Relaxed structures: Pnma NiGe(001) on Fd-3m YRh2(100)

3 cells of NiGe(001) on 2 of YRh2(100), with [100] along [011]; the film is strained by +3.0% and −0.5% in the plane and −1.4% along its normal. The learned potential PET-MAD placed the film on the substrate, for up to three pairs of terminations. DFT then relaxed up to 6 Å on each side of the interface, with the rest of the substrate held and the rest of the film rigid, and the same atoms of each slab alone.

The interface (24 Ge, 24 Ni, 28 Rh and 14 Y atoms), relaxed in r2SCAN+rVV10:
90
Lattice="5.2905 0 0 0 10.581 0 0 0 38.4" pbc="T T F"
Rh 2.652 0.912 7.523
Rh 2.652 6.203 7.523
Y 0 5.227 8.057
Y 0 10.517 8.057
Rh 1.347 2.609 9.027
Rh 3.945 2.609 9.03
Rh 1.347 7.899 9.027
Rh 3.945 7.899 9.03
Y 2.647 5.191 9.989
Y 2.647 10.482 9.989
Rh 0 1.312 10.823
Rh 0.003 3.972 10.843
Rh 0 6.603 10.823
Rh 0.003 9.262 10.843
Y 2.645 2.593 11.793
Y 2.645 7.883 11.793
Rh 1.323 0 12.74
Rh 3.968 0 12.74
Rh 1.323 5.29 12.74
Rh 3.968 5.29 12.74
Y 0 2.645 13.675
Y 0 7.936 13.675
Rh 2.634 3.946 14.648
Rh 2.66 6.589 14.586
Rh 2.658 9.26 14.564
Rh 2.628 1.321 14.661
Y 0.011 0.041 15.546
Y 0.015 5.242 15.543
Rh 1.349 7.934 16.343
Rh 4.024 7.935 16.359
Rh 1.219 2.64 16.566
Rh 3.891 2.634 16.632
Y 2.689 0.103 17.39
Y 2.695 5.168 17.385
Rh 0.097 6.619 18.217
Rh 0.095 9.233 18.227
Rh 5.143 1.269 18.627
Rh 5.14 4.003 18.625
Y 2.753 7.928 18.942
Y 2.072 2.639 19.507
Rh 1.899 5.642 20.041
Rh 1.899 10.211 20.049
Ge 4.353 5.848 20.355
Ge 4.351 10.014 20.359
Ge 4.565 2.642 20.712
Ni 0.393 7.932 21.049
Ni 0.479 0.89 21.567
Ni 0.478 4.395 21.568
Ni 3.116 7.938 21.728
Ni 3.177 1.024 21.965
Ni 3.177 4.26 21.964
Ge 1.633 6.257 22.484
Ge 1.63 9.611 22.491
Ge 1.57 2.642 22.65
Ge 4.78 7.933 23.353
Ge 4.77 0.861 23.668
Ge 4.77 4.426 23.668
Ni 3.215 6.193 24.204
Ni 3.216 9.676 24.206
Ni 3.23 2.644 24.264
Ni 0.546 6.255 24.762
Ni 0.546 9.612 24.763
Ni 0.579 2.644 24.86
Ge 2.153 0.84 25.42
Ge 2.154 4.448 25.42
Ge 2.184 7.934 25.445
Ge 4.213 2.643 26.473
Ge 4.213 6.17 26.473
Ge 4.213 9.697 26.473
Ni 0.508 0.882 27.064
Ni 0.508 4.409 27.064
Ni 0.508 7.936 27.064
Ni 3.181 0.88 27.705
Ni 3.181 4.407 27.705
Ni 3.181 7.934 27.705
Ge 1.61 2.644 28.209
Ge 1.61 6.171 28.209
Ge 1.61 9.698 28.209
Ge 4.811 0.879 29.401
Ge 4.811 4.406 29.401
Ge 4.811 7.933 29.401
Ni 3.263 2.644 29.867
Ni 3.263 6.171 29.867
Ni 3.263 9.698 29.867
Ni 0.694 2.642 30.409
Ni 0.694 6.169 30.409
Ni 0.694 9.696 30.409
Ge 2.163 0.877 30.917
Ge 2.163 4.404 30.917
Ge 2.163 7.931 30.917

The strained slab of Pnma NiGe(001) alone (24 Ge and 24 Ni atoms), relaxed in r2SCAN+rVV10:
48
Lattice="5.2905 0 0 0 10.581 0 0 0 23.04" pbc="T T F"
Ge 4.189 2.643 6.492
Ge 4.187 6.17 6.493
Ge 4.185 9.697 6.493
Ni 0.398 0.878 7.085
Ni 0.398 4.407 7.085
Ni 0.398 7.934 7.086
Ni 3.151 0.881 7.623
Ni 3.151 4.405 7.622
Ni 3.151 7.933 7.623
Ge 1.585 2.643 8.035
Ge 1.586 6.17 8.035
Ge 1.587 9.697 8.035
Ge 4.789 0.88 9.251
Ge 4.788 4.406 9.251
Ge 4.789 7.933 9.251
Ni 3.205 2.643 9.776
Ni 3.205 6.17 9.776
Ni 3.206 9.697 9.776
Ni 0.591 2.643 10.397
Ni 0.591 6.17 10.397
Ni 0.592 9.697 10.397
Ge 2.185 0.879 10.988
Ge 2.185 4.406 10.988
Ge 2.185 7.933 10.988
Ge 4.228 2.642 12.041
Ge 4.228 6.169 12.041
Ge 4.228 9.696 12.041
Ni 0.523 0.88 12.633
Ni 0.523 4.407 12.633
Ni 0.523 7.934 12.633
Ni 3.196 0.879 13.274
Ni 3.196 4.406 13.274
Ni 3.196 7.933 13.274
Ge 1.625 2.643 13.778
Ge 1.625 6.17 13.778
Ge 1.625 9.697 13.778
Ge 4.826 0.878 14.97
Ge 4.826 4.405 14.97
Ge 4.826 7.932 14.97
Ni 3.278 2.642 15.436
Ni 3.278 6.169 15.436
Ni 3.278 9.696 15.436
Ni 0.71 2.641 15.977
Ni 0.71 6.168 15.977
Ni 0.71 9.695 15.977
Ge 2.178 0.876 16.485
Ge 2.178 4.403 16.485
Ge 2.178 7.93 16.485

The interface (24 Ge, 24 Ni, 28 Rh and 14 Y atoms), relaxed in r2SCAN+rVV10:
90
Lattice="5.2905 0 0 0 10.581 0 0 0 38.4" pbc="T T F"
Rh 2.646 1.284 7.578
Rh 2.646 3.994 7.578
Rh 2.646 6.574 7.578
Rh 2.646 9.285 7.578
Y 5.286 0.002 8.183
Y 5.286 5.292 8.183
Rh 1.294 2.643 9.3
Rh 3.992 2.645 9.306
Rh 1.294 7.934 9.3
Rh 3.992 7.935 9.306
Y 2.644 0 10.181
Y 2.644 5.29 10.181
Rh 5.289 1.293 11.137
Rh 0.001 3.995 11.136
Rh 5.289 6.584 11.137
Rh 0.001 9.285 11.136
Y 2.644 2.646 12.052
Y 2.644 7.936 12.052
Rh 1.323 0 13.025
Rh 3.968 0 13.025
Rh 1.323 5.29 13.025
Rh 3.968 5.29 13.025
Y 0 2.645 13.96
Y 0 7.936 13.96
Rh 2.63 1.31 14.918
Rh 2.656 3.949 14.879
Rh 2.649 6.634 14.882
Rh 2.631 9.273 14.922
Y 0.017 5.292 15.69
Y 5.252 10.579 15.915
Rh 3.965 2.615 16.803
Rh 1.319 2.661 16.764
Rh 1.31 7.932 16.769
Rh 3.96 7.962 16.809
Y 2.679 5.293 17.456
Y 2.578 -0.001 17.799
Rh 0.016 4.049 18.531
Rh 0.017 6.511 18.526
Rh 0.04 1.373 18.75
Rh 0.023 9.178 18.791
Y 2.599 2.866 19.534
Y 2.591 7.717 19.532
Ge 4.532 0.029 20.596
Ge 5.192 3.399 20.81
Ge 5.196 7.243 20.791
Ni 1.259 5.319 21.111
Ni 1.068 1.422 21.367
Ni 1.078 9.211 21.364
Ni 3.871 5.332 21.569
Ni 3.811 1.852 22.013
Ni 3.813 8.783 22
Ge 2.26 3.586 22.447
Ge 2.255 7.06 22.449
Ge 2.377 0.027 22.596
Ge 0.134 5.322 23.388
Ge 0.223 1.787 23.611
Ge 0.22 8.858 23.605
Ni 3.942 0.033 24.241
Ni 3.903 3.565 24.171
Ni 3.903 7.081 24.17
Ni 1.25 3.63 24.706
Ni 1.25 7.018 24.705
Ni 1.294 0.031 24.853
Ge 2.862 1.823 25.398
Ge 2.882 5.324 25.399
Ge 2.863 8.823 25.398
Ge 4.917 0.031 26.44
Ge 4.917 3.558 26.44
Ge 4.917 7.085 26.44
Ni 1.212 1.797 27.031
Ni 1.212 5.324 27.031
Ni 1.212 8.851 27.031
Ni 3.885 1.795 27.672
Ni 3.885 5.322 27.672
Ni 3.885 8.849 27.672
Ge 2.314 0.033 28.176
Ge 2.314 3.56 28.176
Ge 2.314 7.087 28.176
Ge 0.224 1.794 29.368
Ge 0.224 5.321 29.368
Ge 0.224 8.848 29.368
Ni 3.966 0.032 29.834
Ni 3.966 3.559 29.834
Ni 3.966 7.086 29.834
Ni 1.398 0.03 30.376
Ni 1.398 3.557 30.376
Ni 1.398 7.084 30.376
Ge 2.867 1.793 30.884
Ge 2.867 5.32 30.884
Ge 2.867 8.847 30.884

The interface (24 Ge, 24 Ni, 28 Rh and 14 Y atoms), relaxed in r2SCAN+rVV10:
90
Lattice="5.2905 0 0 0 10.581 0 0 0 38.4" pbc="T T F"
Y 0.003 2.637 7.62
Y 0.003 7.928 7.62
Rh 2.646 1.247 8.414
Rh 2.649 4.029 8.408
Rh 2.646 6.537 8.414
Rh 2.649 9.32 8.408
Y 5.286 5.283 9.481
Y 5.286 10.573 9.481
Rh 1.324 2.642 10.191
Rh 3.952 2.642 10.203
Rh 1.324 7.932 10.191
Rh 3.952 7.932 10.203
Y 2.644 0.001 11.23
Y 2.644 5.291 11.23
Rh 0.001 1.328 12.113
Rh 0.001 3.951 12.116
Rh 0.001 6.619 12.113
Rh 0.001 9.241 12.116
Y 2.645 2.645 13.063
Y 2.645 7.936 13.063
Rh 1.323 0 13.998
Rh 3.968 0 13.998
Rh 1.323 5.29 13.998
Rh 3.968 5.29 13.998
Y 0.008 2.654 14.97
Y 0.007 7.927 14.971
Rh 2.646 3.964 15.844
Rh 2.645 6.615 15.845
Rh 2.633 1.319 15.871
Rh 2.632 9.26 15.871
Y 0.136 0 16.772
Y 5.272 5.291 16.851
Rh 4.057 2.615 17.664
Rh 4.055 7.965 17.664
Rh 1.43 2.706 17.855
Rh 1.429 7.872 17.857
Y 2.598 5.287 18.529
Y 2.907 0.001 18.615
Rh 0.122 1.281 19.553
Rh 0.122 9.303 19.551
Rh 4.959 3.91 19.732
Rh 4.952 6.678 19.742
Ge 1.945 3.283 20.407
Ge 1.947 7.292 20.403
Ge 1.727 10.577 21.109
Ni 3.33 5.285 21.212
Ni 3.493 1.737 21.296
Ni 3.494 8.837 21.294
Ni 0.826 5.289 21.742
Ni 0.804 1.908 21.997
Ni 0.803 8.664 21.994
Ge 4.509 3.623 22.383
Ge 4.506 6.95 22.386
Ge 4.568 10.577 22.416
Ge 2.429 5.286 23.42
Ge 2.52 1.811 23.527
Ge 2.52 8.761 23.526
Ni 0.873 3.543 24.08
Ni 0.873 7.03 24.08
Ni 0.919 10.577 24.088
Ni 3.534 3.581 24.716
Ni 3.534 6.992 24.716
Ni 3.539 10.577 24.708
Ge 5.133 1.77 25.299
Ge 5.155 5.286 25.329
Ge 5.134 8.803 25.3
Ge 1.888 3.522 26.354
Ge 1.888 7.049 26.354
Ge 1.888 10.576 26.354
Ni 3.474 1.761 26.946
Ni 3.474 5.288 26.946
Ni 3.474 8.815 26.946
Ni 0.856 1.759 27.586
Ni 0.856 5.286 27.586
Ni 0.856 8.813 27.586
Ge 4.576 3.523 28.091
Ge 4.576 7.05 28.091
Ge 4.576 10.577 28.091
Ge 2.486 1.758 29.282
Ge 2.486 5.285 29.282
Ge 2.486 8.812 29.282
Ni 0.938 3.523 29.749
Ni 0.938 7.05 29.749
Ni 0.938 10.577 29.749
Ni 3.66 3.521 30.29
Ni 3.66 7.048 30.29
Ni 3.66 10.575 30.29
Ge 5.129 1.757 30.798
Ge 5.129 5.284 30.798
Ge 5.129 8.811 30.798
